Relaxed surfaces of Li4BN3H10 (I213)

Miller indices refer to the conventional cell with roughly a = 10.7 Å. A slab's termination, or an adsorbate's site, needn't be the most stable one. Unless it was free, the lattice is the bulk crystal's, which may come from another functional.

A (100) slab (8 B, 80 H, 32 Li and 24 N atoms), relaxed in r2SCAN:
144
Lattice="10.4835 0 0 0 10.4835 0 0 0 24.5435" pbc="T T F"
H 9.479 3.157 7.244
H 7.189 0.917 7.413
H 2.228 1.573 7.396
H 3.224 5.181 7.541
Li 1.283 3.588 7.69
H 3.863 3.736 7.655
H 6.123 5.932 7.688
H 1.386 6.797 7.835
H 4.265 9.86 7.759
Li 9.551 7.235 7.904
H 6.909 7.755 7.9
H 8.672 9.361 7.864
H 4.058 7.862 7.958
H 0.881 1.091 8.066
N 9.789 3.584 8.119
N 3.233 4.365 8.153
H 9.218 4.426 8.161
N 1.708 1.654 8.272
H 8.017 6.096 8.271
B 6.899 6.615 8.329
H 2.517 9.093 8.268
N 7.02 1.065 8.406
H 6.292 1.779 8.408
B 3.735 8.944 8.37
H 10.109 9.598 8.51
H 0.534 5.675 8.608
N 9.258 9.052 8.639
N 0.882 6.632 8.707
Li 2.863 0.296 9.121
Li 8.286 2.49 9.169
Li 4.853 5.375 9.241
Li 5.837 10.128 9.174
Li 2.674 2.952 9.544
H 6.575 6.628 9.517
Li 0.208 2.557 9.558
H 6.115 3.856 9.613
H 4.014 9.052 9.568
Li 8.207 0.076 9.656
Li 2.316 5.346 9.678
H 4.368 1.249 9.805
Li 2.347 7.732 9.8
Li 7.93 8.061 9.848
Li 10.405 7.908 9.991
H 9.059 6.057 10.481
H 7.827 4.133 10.596
N 9.438 1.447 10.694
N 1.305 3.84 10.735
B 6.662 3.777 10.699
N 3.637 6.455 10.741
H 4.479 7.027 10.692
H 1.124 9.81 10.696
H 0.616 4.589 10.817
B 3.892 1.418 10.921
N 6.807 9.314 10.868
H 9.831 0.568 11.031
H 2.741 0.998 10.959
H 6.645 2.607 11.042
H 5.908 8.843 10.983
H 3.845 2.619 11.122
N 9.025 6.854 11.119
N 1.331 8.919 11.151
H 8.722 1.673 11.384
H 6.08 4.475 11.522
H 3.834 5.796 11.494
H 6.713 10.11 11.497
H 1.845 3.917 11.597
H 9.823 6.688 11.734
H 4.575 0.865 11.751
H 0.574 8.852 11.835
Li 0.148 2.582 12.01
Li 7.734 5.592 12.095
Li 2.62 7.601 12.253
Li 7.862 8.124 12.291
Li 2.492 10.133 12.449
Li 5.39 2.66 12.533
H 5.816 6.873 12.708
H 9.817 4.377 12.793
H 4.581 9.037 12.809
H 7.087 1.325 12.947
H 0.838 0.766 13.022
H 1.472 5.615 13.047
H 9.075 9.929 13.049
H 3.48 3.569 13.159
H 9.087 2.623 13.421
N 6.573 6.806 13.392
N 3.783 8.872 13.424
H 1.404 2.635 13.501
H 4.589 4.674 13.513
B 9.133 3.824 13.622
H 7.983 4.244 13.585
H 0.666 6.882 13.561
H 5.858 0.653 13.726
N 1.565 6.411 13.676
N 6.546 1.402 13.808
B 1.42 1.464 13.845
N 4.196 3.795 13.85
H 6.366 5.916 13.847
N 8.879 9.271 13.803
H 2.586 1.109 13.948
H 9.721 8.699 13.852
H 3.818 9.668 14.063
Li 5.163 7.817 14.553
H 9.61 3.993 14.738
Li 2.688 7.664 14.695
Li 7.588 7.993 14.743
H 0.873 1.385 14.931
Li 2.965 5.166 14.888
Li 7.557 10.379 14.866
Li 7.916 2.29 14.999
Li 5.449 2.684 14.986
H 9.256 6.673 14.976
H 1.334 9.097 15.026
Li 10.094 10.35 15.303
Li 3.044 2.752 15.374
Li 8.105 4.946 15.422
Li 0.595 5.598 15.37
N 6.123 9.094 15.836
N 4.016 6.673 15.904
H 5.775 10.05 15.936
H 4.867 6.127 16.034
H 1.05 3.463 16.136
N 1.778 4.177 16.137
B 8.977 6.781 16.173
B 1.657 9.111 16.215
N 6.949 3.588 16.271
H 7.759 6.632 16.276
H 2.775 9.629 16.273
H 3.976 0.815 16.382
N 8.475 0.877 16.391
N 4.547 1.657 16.424
H 6.123 4.15 16.477
H 9.3 7.863 16.585
H 1.668 7.97 16.644
Li 4.31 8.49 16.639
H 3.43 6.364 16.679
H 6.628 8.928 16.709
H 9.506 5.865 16.784
H 9.105 1.506 16.889
Li 6.524 1.653 16.854
H 0.881 9.793 16.855
H 8.466 0.061 17.002
H 7.469 3.669 17.147
H 1.947 4.324 17.131
H 4.237 2.085 17.299

A (100) slab (8 B, 80 H, 32 Li and 24 N atoms), relaxed in r2SCAN with the first 64 atoms held:
144
Lattice="10.4835 0 0 0 10.4835 0 0 0 26.6001" pbc="T T F"
H 8.983 0.572 11.145
H 4.678 1.501 11.136
H 5.805 3.741 11.136
H 1.501 4.67 11.145
Li 5.242 7.863 11.366
Li 2.621 0.342 11.708
Li 7.863 2.413 11.708
Li 2.621 2.829 11.708
Li 7.863 4.899 11.708
Li 0 7.863 12.05
H 6.742 0.572 12.272
H 0.564 1.501 12.28
H 9.92 3.741 12.28
H 3.741 4.67 12.272
H 5.989 5.989 12.456
H 1.734 6.62 12.468
H 8.75 9.105 12.468
H 4.494 9.736 12.456
H 3.857 7.863 12.816
H 6.627 7.862 12.816
N 1.393 1.602 12.866
N 9.091 3.64 12.866
N 6.843 1.158 13.101
H 6.001 1.734 13.086
H 4.482 3.508 13.086
N 3.64 4.084 13.101
H 7.862 6.349 13.093
H 2.621 9.376 13.093
H 0.572 5.805 13.209
B 6.693 6.693 13.16
B 3.79 9.032 13.16
H 9.911 9.92 13.209
N 1.158 6.634 13.31
N 9.326 9.091 13.31
H 1.378 0.76 13.442
H 9.105 4.482 13.442
Li 0 2.621 14.121
Li 8.041 2.443 14.151
Li 2.443 2.799 14.151
Li 5.584 0 14.329
Li 8.071 0 14.329
H 4.134 1.385 14.33
H 6.349 3.857 14.33
Li 2.413 5.242 14.329
Li 4.899 5.242 14.329
H 6.349 6.627 14.328
H 4.134 9.098 14.328
Li 2.443 7.684 14.507
Li 0 7.863 14.537
Li 8.041 8.041 14.507
H 9.105 6.001 15.216
H 1.378 9.724 15.216
N 9.326 1.393 15.348
N 1.158 3.849 15.348
H 9.911 0.564 15.449
H 0.572 4.678 15.449
B 3.79 1.452 15.498
B 6.693 3.79 15.498
H 2.621 1.108 15.565
H 7.862 4.134 15.565
N 3.64 6.399 15.557
H 4.482 6.976 15.572
H 6.001 8.75 15.572
N 6.843 9.326 15.557
H 2.29 5.749 6.919
H 6.207 6.766 6.924
H 4.277 8.959 6.924
H 8.194 9.977 6.919
H 1.53 7.111 7.112
H 8.953 8.614 7.112
H 7.161 1.637 7.271
H 3.322 3.605 7.271
H 5.598 1.489 7.382
H 4.885 3.753 7.382
N 2.077 6.433 7.642
N 8.406 9.292 7.642
N 6.127 6.541 7.915
N 4.357 9.184 7.915
N 6.433 1.461 7.965
N 4.051 3.78 7.965
H 6.59 5.636 7.975
H 3.894 10.089 7.975
Li 4.122 5.826 8.109
Li 6.362 9.899 8.109
Li 7.563 7.802 8.677
Li 2.921 7.923 8.677
Li 5.242 7.863 9.026
Li 5.242 2.621 9.132
Li 1.138 5.542 9.077
Li 9.346 10.183 9.077
H 9.682 6.37 9.3
H 0.801 9.356 9.3
Li 7.532 2.075 9.389
Li 2.951 3.167 9.389
H 3.834 0.886 9.935
H 6.65 4.356 9.935
H 4.371 5.765 10.221
N 4.057 6.736 10.237
N 6.426 8.989 10.237
H 6.113 9.96 10.221
H 7.974 6.265 10.315
H 2.509 9.46 10.315
N 8.986 1.259 10.394
H 9.94 1.618 10.412
H 0.544 3.624 10.412
N 1.497 3.983 10.394
B 9.142 6.615 10.364
B 1.341 9.111 10.364
N 3.818 1.654 10.609
N 6.666 3.588 10.609
H 9.157 7.825 10.55
H 1.327 7.9 10.55
H 3.14 6.683 10.676
H 7.343 9.042 10.676
H 9.715 6.046 11.285
H 0.768 9.679 11.285
H 3.786 2.634 15.829
H 6.697 2.608 15.829
N 9.081 6.762 15.912
N 1.403 8.963 15.912
H 4.504 0.793 16.25
H 8.803 1.403 16.228
H 1.681 3.839 16.228
H 5.979 4.449 16.25
H 3.794 5.727 16.312
H 6.69 9.998 16.312
H 9.954 6.631 16.424
H 0.53 9.094 16.424
Li 0 2.621 16.716
Li 2.474 7.562 16.724
Li 8.01 8.163 16.724
Li 2.24 0.082 16.925
Li 5.242 2.621 16.85
Li 8.243 5.16 16.925
H 0.771 0.895 17.713
H 9.713 4.347 17.713
H 1.724 2.624 18.076
H 8.759 2.618 18.076
H 2.634 0.896 18.493
B 1.542 1.486 18.49
B 8.942 3.755 18.49
H 7.85 4.346 18.493
H 1.069 1.472 19.592
H 9.415 3.77 19.592

A (110) slab (8 B, 80 H, 32 Li and 24 N atoms), relaxed in r2SCAN with the first 66 atoms held:
144
Lattice="9.079 0 0 -3.0263 8.5597 0 0 0 28.9562" pbc="T T F"
N 2.397 6.686 11.444
H 5.621 3.361 11.61
B 5.215 4.511 11.61
Li 4.437 6.711 11.61
H 1.522 7.181 11.616
N 1.966 0.028 11.757
Li 8.959 0.085 11.757
H 6.126 5.297 11.806
Li 1.41 1.994 11.862
N -0.629 2.151 11.924
Li -1.316 4.14 11.852
H 2.235 5.77 11.861
H 7.575 1.754 12.266
H -0.862 7.73 12.272
H 5.191 0.911 12.413
H 4.38 4.68 12.483
H 2.382 3.805 13.116
H 0.211 5.581 13.076
Li 2.906 7.575 13.316
N 4.992 0.928 13.413
H -1.358 5.692 13.373
N 4.992 7.604 13.365
Li 2.906 0.9 13.463
N 2.237 2.876 13.513
Li 4.342 2.93 13.463
Li 0.12 3.125 13.61
N -0.548 5.101 13.561
H 5.819 7.037 13.553
H 5.819 1.374 13.81
H 5.191 8.479 13.851
H 5.978 3.549 14.443
H 2.155 3.058 14.513
H 2.155 5.586 14.66
H -1.504 8.184 14.654
N 2.237 6.543 15.002
H 7.721 1.891 15.065
H 5.978 5.402 15.12
Li 4.342 6.56 15.074
Li 1.41 8.414 15.064
Li 0.12 6.335 15.169
N -0.629 8.282 15.169
H 0.211 1.689 15.31
Li -1.204 4.28 15.316
H 4.321 4.28 15.316
B 5.541 4.28 15.316
N -0.548 2.349 15.483
H 2.235 0.543 15.754
H 2.382 6.423 16.005
H 6.126 0.731 16.191
H 4.38 1.627 16.387
H 5.978 3.889 16.386
H 5.621 7.949 16.374
H 2.382 2.612 16.828
H 2.155 4.195 16.776
N -0.548 5.389 16.906
Li -1.316 7.35 16.928
B 5.215 0.955 16.97
H 4.38 6.534 17.079
Li 7.763 1.349 17.17
Li 0.12 3.38 17.17
H 1.674 8.447 17.26
Li 4.342 3.35 17.412
N 2.237 3.42 17.434
B 5.215 7.374 17.369
H -1.358 5.256 17.511
H 0.211 5.57 17.563
H 8.196 2.182 6.339
H 5.09 3.993 6.903
H -0.152 7.943 7.019
N 8.201 2.134 7.359
H 1.943 6.176 7.443
H 8.258 1.126 7.509
H 2.76 1.306 7.527
H 1.191 0.061 7.829
B 2.403 0.167 7.817
N 5.587 3.95 7.79
H 3.456 6.463 7.809
Li 6.237 2.116 7.921
Li 7.594 3.97 7.876
Li 1.043 2.11 7.951
H 5.485 4.898 8.144
N 2.513 6.648 8.143
Li 1.565 8.341 8.12
H 0.069 5.106 8.664
H 2.421 3.596 8.882
H -0.188 8.493 8.94
H -1.663 5.978 9.01
H 5.359 7.011 9.346
H 8.177 0.032 9.446
N 5.405 1.106 9.43
Li 4.599 3.183 9.373
B -0.776 5.325 9.523
Li 1.79 5.612 9.7
H 1.238 2.246 9.795
Li 3.14 7.663 9.78
B 2.104 3.093 9.947
H -1.252 4.248 9.859
H 4.568 1.111 10.011
Li -1.729 7.672 9.975
N 5.247 7.76 10.029
H 6.151 1.288 10.104
H 3.055 2.547 10.479
H 4.703 4.798 10.538
H -0.282 5.891 10.478
H 1.661 3.92 10.721
H -0.786 2.236 10.918
H 2.797 0.144 11.177
H 6.132 6.796 17.943
H 1.602 0.549 17.999
H 5.624 1.533 17.96
H 4.714 8.153 18.161
H 2.213 6.627 18.372
H 5.857 4.168 18.649
N -0.658 2.399 18.845
B 2.195 0.264 19.025
Li 1.41 2.453 19.025
H 7.505 2.821 18.998
H -0.387 7.69 18.96
H 3.086 1.069 19.204
N 5.01 4.21 19.218
Li 2.888 4.337 19.225
Li 4.446 6.173 19.238
Li 4.803 0.09 19.275
H 8.317 1.479 19.274
N 2.448 6.45 19.347
H 5.004 3.306 19.7
H 1.577 6.1 19.744
H -0.444 5.422 19.834
H 1.41 0.387 19.958
Li -1.845 7.123 20.333
Li -0.136 3.487 20.525
N 1.837 3.41 20.715
Li 6.105 5.088 20.687
N -1.029 5.315 20.664
Li 3.277 7.537 20.846
N 5.63 0.778 20.899
H 6.351 1.496 20.899
H 5.362 8.02 20.901
N 5.293 7.002 20.953
H 2.319 2.649 21.19
H 1.963 4.188 21.36
H -0.42 5.612 21.427
H 4.983 1.098 21.615
H 5.262 6.856 21.964
